Relaxed structures from a DFT study of these cases:
- Fe (Im-3m)
- pseudomorphic Fe on graphene

They can include metastable forms and reference structures, such as a clean host or a free molecule. Learned potentials proposed many of the starting structures, and made any amorphous part.

Whole layers (C2Fe, net moment 2.9 μB), relaxed in r2SCAN+rVV10:
3
Lattice="2.4549 0 0 1.2274 2.126 0 0 0 22" pbc="T T F"
C 0 0 1.244
C 1.227 0.709 1.244
Fe 2.455 1.417 4.892

Whole layers (C2Fe, net moment 2.7 μB), relaxed in r2SCAN+rVV10:
3
Lattice="2.4549 0 0 1.2274 2.126 0 0 0 22" pbc="T T F"
C 0.205 0.118 1.887
C 1.432 0.827 1.871
Fe 1.432 0.827 4.082

Whole layers (C2Fe, net moment 2.9 μB), relaxed in r2SCAN+rVV10:
3
Lattice="2.4549 0 0 1.2274 2.126 0 0 0 22" pbc="T T F"
C 0.91 0.507 1.303
C 3.365 1.925 1.302
Fe 3.36 1.93 4.775

Whole layers (C2Fe, net moment 2.8 μB), relaxed in PBEsol:
3
Lattice="2.4588 0 0 1.2294 2.1294 0 0 0 22.035" pbc="T T F"
C 0.911 0.508 1.305
C 3.37 1.928 1.304
Fe 3.365 1.933 4.783

Whole layers (C2Fe, net moment 2.8 μB), relaxed in rev-vdW-DF2:
3
Lattice="2.4639 0 0 1.232 2.1338 0 0 0 22.0807" pbc="T T F"
C 0.914 0.507 1.344
C 3.378 1.93 1.344
Fe 3.371 1.941 4.719

Whole layers (C2Fe2, net moment 5.6 μB), relaxed in r2SCAN+rVV10:
4
Lattice="2.4549 0 0 1.2274 2.126 0 0 0 22" pbc="T T F"
C 0 0 1.254
C 1.227 0.709 1.254
Fe 2.455 1.417 4.91
Fe 0.614 0.354 7.014

Whole layers (C2Fe2, net moment 5.3 μB), relaxed in r2SCAN+rVV10:
4
Lattice="2.4549 0 0 1.2274 2.126 0 0 0 22" pbc="T T F"
C 0.204 0.278 1.915
C 1.432 0.988 1.881
Fe 1.432 1.042 4.024
Fe 2.659 0.999 6.143

Whole layers (C2Fe2, net moment 5.3 μB), relaxed in r2SCAN+rVV10:
4
Lattice="2.4549 0 0 1.2274 2.126 0 0 0 22" pbc="T T F"
C 0.22 0.127 1.945
C 1.446 0.834 1.912
Fe 1.398 0.807 4.054
Fe 3.278 1.893 6.173

Whole layers (C2Fe2, net moment 5.6 μB), relaxed in r2SCAN+rVV10:
4
Lattice="2.4549 0 0 1.2274 2.126 0 0 0 22" pbc="T T F"
C 0.912 0.689 1.279
C 3.367 2.106 1.279
Fe 3.358 2.103 4.766
Fe 2.13 2.103 6.871

Whole layers (C2Fe2, net moment 5.6 μB), relaxed in r2SCAN+rVV10:
4
Lattice="2.4549 0 0 1.2274 2.126 0 0 0 22" pbc="T T F"
C 1.39 0.234 1.278
C 1.39 1.651 1.278
Fe 1.347 0.254 4.767
Fe 1.958 1.319 6.872

Whole layers (C2Fe2, net moment 5.6 μB), relaxed in r2SCAN+rVV10:
4
Lattice="2.4549 0 0 1.2274 2.126 0 0 0 22" pbc="T T F"
C 0.917 0.512 1.307
C 3.372 1.929 1.307
Fe 3.353 1.926 4.798
Fe 1.51 0.862 6.903

Whole layers (C2Fe2, net moment 4.5 μB), relaxed in PBEsol:
4
Lattice="2.4588 0 0 1.2294 2.1294 0 0 0 22.035" pbc="T T F"
C 1.434 0.981 1.939
C 0.204 0.27 1.982
Fe 1.434 1.048 4.001
Fe 2.664 1.014 6.064

Whole layers (C2Fe2, net moment 4.8 μB), relaxed in rev-vdW-DF2:
4
Lattice="2.4639 0 0 1.232 2.1338 0 0 0 22.0807" pbc="T T F"
C 0.206 0.269 1.934
C 1.438 0.982 1.911
Fe 1.438 1.056 4.034
Fe 2.668 1.012 6.135

Whole layers (C2Fe3, net moment 8 μB), relaxed in r2SCAN+rVV10:
5
Lattice="2.4549 0 0 1.2274 2.126 0 0 0 22" pbc="T T F"
C 1.308 1.06 1.838
C 2.535 0.35 1.87
Fe 1.306 1.12 3.987
Fe 2.543 1.059 6.153
Fe 1.922 0.007 8.298

Whole layers (C2Fe3, net moment 8 μB), relaxed in r2SCAN+rVV10:
5
Lattice="2.4549 0 0 1.2274 2.126 0 0 0 22" pbc="T T F"
C 0.204 0.279 1.894
C 1.431 0.989 1.862
Fe 1.432 1.051 4.01
Fe 2.653 0.987 6.177
Fe 2.053 2.062 8.323

Whole layers (C2Fe3, net moment 8.3 μB), relaxed in r2SCAN+rVV10:
5
Lattice="2.4549 0 0 1.2274 2.126 0 0 0 22" pbc="T T F"
C 1.781 0.387 1.276
C 3.009 1.096 1.276
Fe 0.894 0.897 4.801
Fe 1.505 1.963 6.94
Fe 2.118 0.9 9.08

Whole layers (C2Fe3, net moment 8.3 μB), relaxed in r2SCAN+rVV10:
5
Lattice="2.4549 0 0 1.2274 2.126 0 0 0 22" pbc="T T F"
C 1.711 0.432 1.282
C 2.939 1.141 1.282
Fe 0.941 0.868 4.805
Fe 1.551 1.933 6.936
Fe 0.937 0.87 9.068

Whole layers (C2Fe3, net moment 8.3 μB), relaxed in r2SCAN+rVV10:
5
Lattice="2.4549 0 0 1.2274 2.126 0 0 0 22" pbc="T T F"
C 1.565 0.05 1.303
C 1.565 1.467 1.303
Fe 2.027 1.739 4.828
Fe 2.638 0.675 6.96
Fe 2.024 1.738 9.092

Whole layers (C2Fe3, net moment 8.3 μB), relaxed in r2SCAN+rVV10:
5
Lattice="2.4549 0 0 1.2274 2.126 0 0 0 22" pbc="T T F"
C 1.576 0.058 1.326
C 1.576 1.475 1.326
Fe 2.223 1.851 4.853
Fe 2.836 0.788 6.985
Fe 2.222 1.851 9.117

Whole layers (C2Fe3, net moment 8.3 μB), relaxed in r2SCAN+rVV10:
5
Lattice="2.4549 0 0 1.2274 2.126 0 0 0 22" pbc="T T F"
C 2.009 0.585 1.323
C 0.781 1.294 1.323
Fe 2.751 1.026 4.847
Fe 2.139 2.091 6.987
Fe 3.366 2.091 9.127

Whole layers (C2Fe3, net moment 5.7 μB), relaxed in PBEsol:
5
Lattice="2.4588 0 0 1.2294 2.1294 0 0 0 22.035" pbc="T T F"
C 1.434 0.917 2.018
C 0.205 0.208 2.078
Fe 1.435 0.915 4.056
Fe 2.663 1.078 6.058
Fe 1.433 1.195 8.091

Whole layers (C2Fe3, net moment 6.7 μB), relaxed in rev-vdW-DF2:
5
Lattice="2.4639 0 0 1.232 2.1338 0 0 0 22.0807" pbc="T T F"
C 1.467 0.99 1.946
C 0.235 0.278 1.978
Fe 1.466 1.035 4.05
Fe 2.648 1.008 6.14
Fe 1.37 1.011 8.232

Whole layers (C2Fe3, net moment 8 μB), relaxed in r2SCAN+rVV10:
5
Lattice="2.4549 0 0 1.2274 2.126 0 0 0 22" pbc="T T F"
C 0.204 0.283 1.905
C 1.432 0.993 1.872
Fe 1.432 1.048 4.016
Fe 2.659 0.999 6.172
Fe 1.432 0.983 8.301
